Relaxed structures: amorphous La83Al17 oxide

A learned potential made each cell by melting and quenching, and DFT then relaxed it at 0 K.

A cell of the glass, with its volume free (Al7La33O60), relaxed in r2SCAN+rVV10:
100
Lattice="11.7019 0 0 0 11.7019 0 0 0 11.7019" pbc="T T T"
La 8.827 2.209 0.054
O 9.014 9.23 0.233
La 3.746 4.161 0.437
La 11.249 10.052 0.426
O 1.519 8.419 0.726
O 1.674 11.199 0.759
O 6.591 7.693 0.872
O 3.054 1.956 1
O 11.467 2.789 0.986
O 8.406 4.402 1.048
O 4.2 9.655 1.094
Al 2.479 9.757 1.369
La 5.346 1.132 1.612
O 5.511 5.284 1.908
La 4.471 7.366 1.916
O 7.566 1.794 2.03
La 10.405 4.953 2.013
O 7.242 10.579 2.033
O 10.667 7.39 2.137
O 2.476 5.379 2.17
La 1.182 1.317 2.303
La 8.483 8.341 2.338
O 11.039 11.47 2.539
La 7.125 3.997 3.101
La 1.149 7.089 3.138
O 2.006 9.433 3.074
O 5.082 2.649 3.237
La 9.062 0.73 3.466
O 9.548 3.18 3.483
Al 6.364 10.481 3.516
O 4.919 11.494 3.558
O 8.161 6.305 3.694
O 5.754 8.859 3.713
O 1.464 2.744 4.193
La 3.538 4.233 4.169
O 11.348 5.421 4.212
O 3.505 7.001 4.386
O 9.598 9.402 4.431
O 1.907 0.1 4.619
La 0.101 10.196 4.655
O 7.33 11.336 4.741
La 3.598 9.913 4.776
La 6.117 6.946 4.986
O 5.72 4.598 5.113
La 11.105 3.31 5.234
La 9.86 7.084 5.334
O 0.4 7.95 5.346
La 5.507 1.217 5.483
Al 2.064 1.613 5.473
O 9.697 1.308 5.675
O 3.618 2.278 5.787
O 7.639 8.256 6.186
La 8.593 10.378 6.494
O 3.003 4.752 6.623
O 4.787 10.99 6.604
La 2.609 6.97 6.663
O 2.377 9.355 6.7
O 1.01 1.898 6.838
O 10.948 10.439 6.914
O 5.011 6.976 7.023
O 6.291 2.343 7.424
La 8.541 2.767 7.539
O 10.686 3.775 7.512
La 5.277 4.498 7.45
O 7.768 5.196 7.503
O 9.976 7.504 7.64
La 0.255 8.74 8.068
O 8.776 0.418 8.291
La 11.326 0.651 8.295
La 1.719 3.741 8.321
La 7.148 7.416 8.26
O 0.78 6.07 8.49
La 3.757 10.063 8.463
La 10.127 5.545 8.938
O 2.879 7.743 9.101
O 1.437 10.975 9.121
O 3.65 2.671 9.343
O 8.401 9.566 9.334
O 5.459 5.792 9.5
La 5.829 1.751 9.688
O 5.417 8.588 9.685
O 8.237 3.149 9.826
Al 8.706 11.265 9.832
O 0.431 2.308 9.919
Al 4.376 7.164 9.874
O 8.478 6.86 10.239
O 11.047 8.326 10.274
O 4.529 11.568 10.287
Al 9.278 8.41 10.413
La 2.441 0.886 10.6
O 10.263 11.611 10.582
O 1.838 4.366 10.847
La 1.338 6.717 10.828
O 7.441 0.256 10.857
O 11.013 5.011 11.135
Al 0.306 3.55 11.191
O 3.799 6.595 11.443
La 6.878 5.519 11.482
La 6.273 9.837 11.54
O 5.815 2.988 11.654

A cell of the glass, with its volume free (Al7La33O60), relaxed in r2SCAN+rVV10:
100
Lattice="11.7215 0 0 0 11.7215 0 0 0 11.7215" pbc="T T T"
La 1.183 2.236 0.046
O 6.727 4.493 0.089
O 11.26 10.143 0.113
La 2.758 7.823 0.358
La 6.617 8.881 0.381
La 9.129 3.607 0.536
La 3.606 11.277 0.65
O 0.444 6.935 0.693
O 7.758 1.734 0.976
La 4.497 4.815 1.074
La 10.222 8.027 1.338
O 4.702 1.687 1.483
O 11.234 3.156 1.55
Al 11.606 10.936 1.64
O 5.476 7.199 1.741
O 5.726 10.686 1.664
O 2.394 3.49 1.804
O 1.161 0.463 1.853
O 10.069 0.081 1.961
La 0.751 5.076 2.077
O 9.423 5.459 2.16
O 2.851 9.431 2.159
O 2.767 6.299 2.449
O 8.181 8.518 2.379
La 6.56 0.885 2.687
O 11.402 9.684 2.869
La 7.212 6.353 3.035
O 5.515 4.564 3.296
La 11.196 1.707 3.374
La 3.037 1.789 3.389
La 4.97 9.392 3.536
Al 10.094 5.464 3.813
O 11.103 6.889 3.756
La 1.325 8.265 3.781
La 9.106 10.304 3.918
O 11.091 4.059 4.244
O 6.879 10.791 4.299
O 4.156 11.652 4.368
La 3.885 6.122 4.49
O 9.46 0.926 4.68
O 5.992 7.448 4.658
O 6.426 2.226 4.803
Al 5.354 3.6 4.784
O 1.27 1.277 4.877
O 3.579 3.467 4.93
O 8.771 5.539 4.936
O 3.363 8.532 5.072
O 1.838 6.018 5.487
La 8.752 3.125 5.651
La 2.322 10.908 5.85
O 0.788 8.941 5.954
O 5.733 4.729 6.08
O 9.571 9.739 6.069
La 6.126 0.05 6.219
La 1.084 3.915 6.171
La 10.362 7.452 6.471
O 10.679 2.616 6.803
La 10.477 0.143 6.907
La 6.356 7.428 6.923
O 8.111 1.09 7.192
La 1.966 7.468 7.414
O 6.666 9.732 7.439
O 4.065 11.278 7.379
Al 6.075 4.111 7.666
O 11.652 5.616 7.716
O 1.133 11.561 7.735
O 7.867 3.824 7.799
O 8.433 7.101 7.802
O 4.238 7.75 8.162
O 5.742 2.45 8.254
Al 7.538 2.162 8.408
O 1.558 3.033 8.37
O 2.91 5.453 8.532
O 10.965 8.391 8.512
O 5.726 5.458 8.692
La 3.08 1.187 8.82
La 10.823 3.419 9.003
La 8.646 9.266 8.953
O 10.104 11.191 9.089
Al 4.281 6.32 9.243
La 5.08 9.885 9.196
Al 2.308 4.177 9.552
La 0.522 10.253 9.66
O 6.536 7.997 9.839
O 1.681 8.147 9.858
O 8.027 2.063 10.038
La 7.679 5.984 10.023
La 11.437 6.654 10.053
O 4.752 0.325 10.305
O 9.709 4.892 10.396
O 3.431 3.133 10.465
O 1.967 0.222 10.633
O 0.918 4.488 10.593
O 7.563 10.513 10.666
O 10.792 2.028 10.815
O 4.032 6.182 10.965
O 9.211 7.7 10.989
La 5.85 2.193 11.059
La 9.241 0.257 11.265
O 4.307 9.365 11.31

A cell of the glass, with its volume free (Al7La33O60), relaxed in r2SCAN+rVV10:
100
Lattice="11.7599 0 0 0 11.7599 0 0 0 11.7599" pbc="T T T"
O 7.649 6.444 0.013
La 2.713 11.6 0.009
O 10.515 11.627 0.192
O 1.467 9.644 0.333
O 4.499 10.135 0.531
La 8.187 11.696 0.548
O 6.102 4.216 0.89
O 6.264 1.202 1.061
O 4.902 6.786 1.206
Al 7.414 5.354 1.373
Al 10.976 6.994 1.471
O 8.682 4.129 1.562
O 0.975 6.784 1.629
O 10.227 8.591 1.634
La 3.01 8.173 1.704
La 10.711 2.736 1.787
O 1.56 3.745 1.765
La 6.782 8.382 1.774
La 11.748 10.52 1.927
O 0.717 1.055 2.031
O 3.557 1.537 1.956
La 3.973 4.494 1.955
O 8.96 1.332 2.497
Al 1.993 2.143 2.478
La 6.944 2.653 2.631
La 5.074 11.242 2.565
O 7.451 10.523 2.66
O 7.252 6.223 2.912
O 10.448 6.201 2.981
O 2.269 10.106 3.012
O 5.106 8.816 3.303
O 3.145 6.125 3.402
O 5.208 3.852 3.849
La 0.89 5.442 3.832
O 10.87 3.532 4.015
O 10.677 10.497 4.013
O 6.302 0.944 4.128
O 2.154 2.678 4.16
La 10.024 8.183 4.344
La 8.589 0.13 4.435
La 8.8 4.841 4.524
La 5.192 6.656 4.496
Al 2.564 10.497 4.691
La 4.253 1.996 4.944
O 4.065 11.376 4.856
O 0.408 7.455 4.958
O 1.364 11.67 5.308
Al 11.537 11.001 5.453
La 0.315 2.3 5.599
O 6.96 5.773 5.754
O 8.408 9.217 5.817
O 2.523 9.206 5.909
La 6.058 10.392 5.87
O 7.96 3.098 5.961
O 9.609 6.445 5.982
O 10.483 0.499 6.056
O 0.88 4.568 6.215
O 5.615 8.188 6.236
Al 1.015 8.384 6.293
O 11.489 9.595 6.503
O 7.757 0.047 6.822
O 4.423 2.617 7.144
La 6.192 4.147 7.126
O 4.334 5.719 7.212
La 7.661 7.448 7.305
La 11.129 5.746 7.632
O 1.556 2.064 7.651
La 2.641 4.25 7.738
La 9.527 10.424 7.717
O 1.239 7.465 7.779
La 3.873 8.113 7.773
O 4.884 10.539 7.751
La 2.908 0.065 8.144
La 8.305 1.827 8.2
O 10.016 3.589 8.517
O 7.984 9.253 8.854
O 9.242 6.523 9.016
O 10.134 0.585 9.192
O 0.917 4.697 9.237
O 5.54 7.864 9.345
O 2.798 9.802 9.305
La 0.028 2.407 9.438
O 6.972 3.718 9.406
O 10.837 9.697 9.805
La 5.83 10.261 9.949
O 0.986 0.231 10.107
O 4.063 0.641 10.077
O 7.149 0.691 10.133
La 1.209 8.489 10.094
Al 11.102 11.357 10.334
La 9.151 4.733 10.55
La 9.127 8.233 10.736
La 5.529 2.351 10.849
La 5.054 6.133 10.801
O 2.77 6.969 10.962
O 3.661 4.162 11.07
O 11.036 3.499 11.368
La 1.325 5.121 11.503
O 10.752 6.463 11.539
O 7.452 9.596 11.639

A cell of the glass, with its volume free (Al7La33O60), relaxed in r2SCAN+rVV10:
100
Lattice="11.818 0 0 0 11.818 0 0 0 11.818" pbc="T T T"
O 0.444 0.939 0.029
O 9.095 1.716 0.388
O 6.208 11.342 0.372
La 2.174 2.601 0.556
La 2.053 8.229 0.732
La 4.584 5.274 0.89
O 0.546 4.164 1.112
O 10.727 7.396 1.051
O 2.469 10.613 1.114
O 7.416 8.717 1.315
O 10.317 10.191 1.353
O 9.559 4.556 1.474
O 6.701 4.935 1.731
La 8.252 11.714 1.71
La 4.49 11.807 1.791
La 10.714 2.646 1.912
O 2.869 6.462 2.115
La 0.462 11.349 2.118
O 3.808 3.447 2.191
La 8.449 6.56 2.202
Al 10.748 8.698 2.227
O 4.78 9.483 2.408
O 6.62 1.352 2.724
Al 6.478 9.139 2.738
O 1.459 1.568 2.798
O 0.579 8.947 2.8
O 10.055 0.664 3.063
La 0.828 5.437 3.112
O 9.66 8.328 3.507
O 7.182 10.514 3.583
La 6.727 3.589 3.681
La 3.953 7.646 3.811
O 6.494 7.758 3.821
Al 3.779 3.659 3.945
O 11.326 3.071 4.151
Al 1.101 2.353 4.346
O 4.689 5.138 4.418
O 8.13 5.371 4.442
O 10.955 6.047 4.463
O 2.124 3.822 4.553
O 4.624 2.334 4.743
O 1.893 6.976 4.656
La 6.302 0.493 5.023
La 8.61 9.443 5.237
La 9.948 1.287 5.288
La 11.806 8.138 5.325
O 7.844 2.401 5.385
Al 9.571 5.666 5.473
O 10.74 10.47 5.585
O 1.075 1.353 5.78
La 6.61 6.679 5.958
O 4.379 7.536 6.176
O 4.547 11.367 6.173
O 8.2 11.634 6.209
O 9.078 7.179 6.321
La 2.803 5.734 6.428
O 9.787 4.413 6.692
La 3.374 1.555 6.872
O 6.946 8.966 6.938
O 1.039 9.233 7.122
O 0.685 6.161 7.178
La 0.192 11.379 7.331
La 4.702 9.526 7.541
O 2.81 3.726 7.606
La 0.019 3.846 7.59
O 10.566 1.751 7.681
La 8.128 3.046 7.748
O 6.861 5.057 7.795
O 5.376 2.207 8.158
La 8.082 10.832 8.401
O 2.132 0.307 8.468
La 4.87 4.316 8.916
La 0.929 7.82 8.901
La 8.21 6.857 9.022
O 3.03 6.193 9.058
O 5.664 7.417 9.257
O 5.853 10.739 9.297
O 10.405 11.007 9.283
O 8.015 1.152 9.394
O 3.237 8.988 9.536
O 10.538 7.304 9.643
O 9.512 3.715 9.801
O 0.632 4.207 9.792
Al 4.029 7.448 9.855
O 8.121 9.045 9.986
La 10.325 1.453 10.138
La 5.768 1.076 10.248
Al 2.02 5.183 10.207
La 2.158 11.193 10.557
O 5.859 3.489 10.78
O 0.72 9.38 10.874
O 3.252 4.275 11.012
La 10.228 9.233 10.988
O 1.297 6.539 11.058
O 8.334 6.105 11.166
La 6.144 9.125 11.194
La 10.867 5.524 11.289
O 3.731 0.912 11.586
O 4.241 7.423 11.605
La 7.924 3.835 11.66
